Relaxed structures from a DFT study of these cases:
- solid Zr(C12H26N2O2)(OiPr)2 (C12H26N2O2 has SMILES CN(CCN(C)CC(C)(C)[O-])CC(C)(C)[O-]); molecular crystal, 2 formula units per primitive cell, hypothetical packing copied from the Ti analogue
- gaseous Zr(C12H26N2O2)(OiPr)2 (C12H26N2O2 has SMILES CN(CCN(C)CC(C)(C)[O-])CC(C)(C)[O-]); 2 formula units per primitive cell, hypothetical packing copied from the Ti analogue

They can include metastable forms, forms that only their symmetry keeps from distorting, and reference structures, such as a clean host or a free molecule. Many lattices were held, and may come from another functional.

The crystal (ZrC18H40N2O4), relaxed in rev-vdW-DF2 with the lattice free:
{"group": "P-1", "cell": {"a": 9.223, "b": 9.25, "c": 15.06, "alpha": 105.02, "beta": 96.68, "gamma": 109.24}, "sites": [["C", "2i", 0.0107, 0.296, 0.8014], ["C", "2i", 0.0263, 0.1309, 0.7776], ["C", "2i", 0.056, 0.4123, 0.2365], ["C", "2i", 0.0631, 0.7569, 0.7816], ["C", "2i", 0.0693, 0.6864, 0.1145], ["C", "2i", 0.0732, 0.5478, 0.4015], ["C", "2i", 0.0845, 0.6957, 0.2893], ["C", "2i", 0.1815, 0.1617, 0.4688], ["C", "2i", 0.2432, 0.7948, 0.9251], ["C", "2i", 0.2906, 0.9362, 0.6399], ["C", "2i", 0.2929, 0.3242, 0.5382], ["C", "2i", 0.307, 0.3049, 0.0434], ["C", "2i", 0.3454, 0.911, 0.8071], ["C", "2i", 0.3715, 0.8672, 0.7039], ["C", "2i", 0.4456, 0.5999, 0.1425], ["C", "2i", 0.4504, 0.0609, 0.2896], ["C", "2i", 0.4617, 0.4375, 0.1032], ["C", "2i", 0.4644, 0.3385, 0.5522], ["H", "2i", 0.0035, 0.303, 0.9451], ["H", "2i", 0.0212, 0.4292, 0.4113], ["H", "2i", 0.0264, 0.8459, 0.8285], ["H", "2i", 0.0343, 0.633, 0.4486], ["H", "2i", 0.0574, 0.44, 0.1701], ["H", "2i", 0.0581, 0.1512, 0.4644], ["H", "2i", 0.0661, 0.7846, 0.7151], ["H", "2i", 0.0759, 0.7843, 0.3514], ["H", "2i", 0.0823, 0.5694, 0.0906], ["H", "2i", 0.0887, 0.1167, 0.7198], ["H", "2i", 0.0899, 0.9689, 0.2437], ["H", "2i", 0.0945, 0.1236, 0.8402], ["H", "2i", 0.1607, 0.6874, 0.9357], ["H", "2i", 0.1616, 0.8859, 0.6294], ["H", "2i", 0.1758, 0.4189, 0.2639], ["H", "2i", 0.1871, 0.7824, 0.1316], ["H", "2i", 0.1942, 0.0617, 0.4917], ["H", "2i", 0.2031, 0.59, 0.4209], ["H", "2i", 0.2061, 0.1477, 0.3978], ["H", "2i", 0.2112, 0.7268, 0.2886], ["H", "2i", 0.2169, 0.2861, 0.0861], ["H", "2i", 0.2232, 0.9035, 0.9639], ["H", "2i", 0.2636, 0.3365, 0.9825], ["H", "2i", 0.2833, 0.4214, 0.5103], ["H", "2i", 0.3168, 0.021, 0.8256], ["H", "2i", 0.3192, 0.9045, 0.5701], ["H", "2i", 0.3239, 0.1901, 0.0169], ["H", "2i", 0.3306, 0.0688, 0.6683], ["H", "2i", 0.3633, 0.8061, 0.9536], ["H", "2i", 0.367, 0.5917, 0.1924], ["H", "2i", 0.3909, 0.1195, 0.251], ["H", "2i", 0.3969, 0.6374, 0.0858], ["H", "2i", 0.4024, 0.9298, 0.2521], ["H", "2i", 0.4259, 0.0803, 0.3606], ["H", "2i", 0.4381, 0.3067, 0.8194], ["H", "2i", 0.4505, 0.5468, 0.9416], ["H", "2i", 0.4558, 0.9361, 0.856], ["H", "2i", 0.4597, 0.5433, 0.3962], ["H", "2i", 0.4779, 0.243, 0.5798], ["H", "2i", 0.4949, 0.6722, 0.5144], ["N", "2i", 0.017, 0.536, 0.3031], ["N", "2i", 0.2242, 0.7746, 0.8234], ["O", "2i", 0.1632, 0.418, 0.8259], ["O", "2i", 0.2482, 0.3478, 0.6264], ["O", "2i", 0.3159, 0.6972, 0.6651], ["O", "2i", 0.4801, 0.6085, 0.8214], ["Zr", "2i", 0.2691, 0.5324, 0.7365]]}

A free molecule (18 C, 40 H, 2 N, 4 O and 1 Zr atoms), relaxed in rev-vdW-DF2:
65
pbc="F F F"
H -2.284 2.12 3.234
H -3.726 2.981 2.629
H -2.089 3.589 2.239
H -2.614 3.479 -0.29
H -4.264 2.889 0.074
H -3.186 1.938 -0.989
H -0.298 3.348 -2.778
H 1.384 3.866 -3.11
H 0.88 3.469 -1.44
H 1.273 0.251 -4.3
H -0.051 1.431 -4.495
H 1.638 1.917 -4.83
H 2.434 3.04 1.983
H 0.693 2.691 2.21
H 1.827 2.544 3.591
H 3.658 -0.471 2.168
H 3.635 0.713 3.499
H 4.075 1.225 1.845
H -1.806 -3.873 -0.216
H -3.248 -3.164 -0.973
H -2.149 -4.196 -1.934
H -3.118 -1.434 -2.704
H -1.557 -0.664 -3.12
H -1.92 -2.326 -3.689
H -3.283 0.919 1.273
H 2.207 1.605 -2.408
H -1.447 -2.179 1.944
H -1.634 -0.634 2.792
H -0.761 -1.984 3.603
H 2.948 -1.341 -0.362
H 2.369 -1.089 -2.018
H 2.782 -2.754 -1.474
H 1.399 -0.445 3.783
H 0.11 0.675 3.267
H 0.291 -3.518 -2.002
H 0.408 -1.889 -2.722
H 1.256 -2.806 2.596
H 2.238 -1.667 1.647
H 1.522 -3.709 0.332
H -0.166 -3.191 0.536
O -1.337 1.422 0.847
O 0.344 0.907 -1.894
O 1.708 0.772 0.727
O -1.534 -1.181 -0.543
C -2.697 2.68 2.38
C -3.221 2.58 -0.096
C 0.758 3.196 -2.5
C 0.996 1.309 -4.173
C 1.711 2.393 2.504
C 3.413 0.569 2.429
C -2.194 -3.427 -1.144
C -2.043 -1.615 -2.853
C -2.665 1.829 1.112
C 1.145 1.735 -2.714
C 1.952 0.927 2.11
C -1.426 -2.16 -1.555
C -0.953 -1.481 2.634
C 2.345 -1.783 -1.167
C 0.927 0.036 2.902
C 0.098 -2.44 -1.821
C 1.234 -2.093 1.745
C 0.864 -2.826 0.466
N 0.296 -0.983 2.032
N 0.95 -1.94 -0.718
Zr -0.093 0.219 -0.098

A free molecule (18 C, 40 H, 2 N, 4 O and 1 Zr atoms), relaxed in rev-vdW-DF2:
65
pbc="F F F"
H -1.942 1.001 -3.393
H -3.19 -0.149 -3.956
H -1.647 -0.756 -3.278
H -4.12 -1.313 -0.463
H -2.882 -2.123 -1.469
H -4.433 -1.594 -2.196
H 0.753 3.705 -1.597
H 2.466 4.042 -1.997
H 2.031 3.26 -0.444
H 1.55 0.986 -4.093
H 0.449 2.347 -3.747
H 2.146 2.667 -4.215
H -1.789 3.831 1.411
H -2.62 2.408 0.714
H -3.026 2.964 2.37
H 0.33 1.99 3.862
H -1.224 2.794 4.193
H -0.03 3.557 3.105
H 1.054 -4.014 0.597
H 0.517 -4.384 -1.055
H 2.26 -4.393 -0.658
H 0.982 -2.909 -2.957
H 1.688 -1.284 -2.709
H 2.722 -2.744 -2.574
H -3.794 0.802 -1.722
H 2.934 1.594 -2.103
H -1.121 -2.635 1.517
H -2.591 -1.666 1.33
H -2.055 -2.14 2.981
H 2.319 1.014 2.056
H 3.109 0.903 0.473
H 3.711 -0.113 1.83
H -1.925 0.424 3.622
H -2.719 0.45 2.023
H 3.207 -2.285 0.376
H 2.997 -0.944 -0.78
H 0.032 -1.33 3.79
H 0.645 0.217 3.159
H 2.233 -1.725 2.793
H 1.006 -2.464 1.74
O -2.013 0.312 -0.835
O 1.061 1.029 -1.489
O -0.123 1.728 1.185
O 0.11 -1.791 -0.667
C -2.416 0.029 -3.192
C -3.654 -1.337 -1.46
C 1.784 3.324 -1.514
C 1.487 1.99 -3.648
C -2.209 2.839 1.639
C -0.47 2.598 3.414
C 1.301 -3.883 -0.467
C 1.717 -2.332 -2.375
C -3.016 0.012 -1.787
C 1.881 1.95 -2.174
C -1.102 1.922 2.185
C 1.364 -2.403 -0.88
C -1.717 -1.833 1.972
C 2.809 0.323 1.357
C -1.746 0.531 2.532
C 2.46 -1.605 -0.083
C 0.288 -0.776 2.863
C 1.387 -1.505 2.109
N -0.923 -0.593 2.029
N 1.86 -0.724 0.943
Zr -0.153 0.2 -0.192
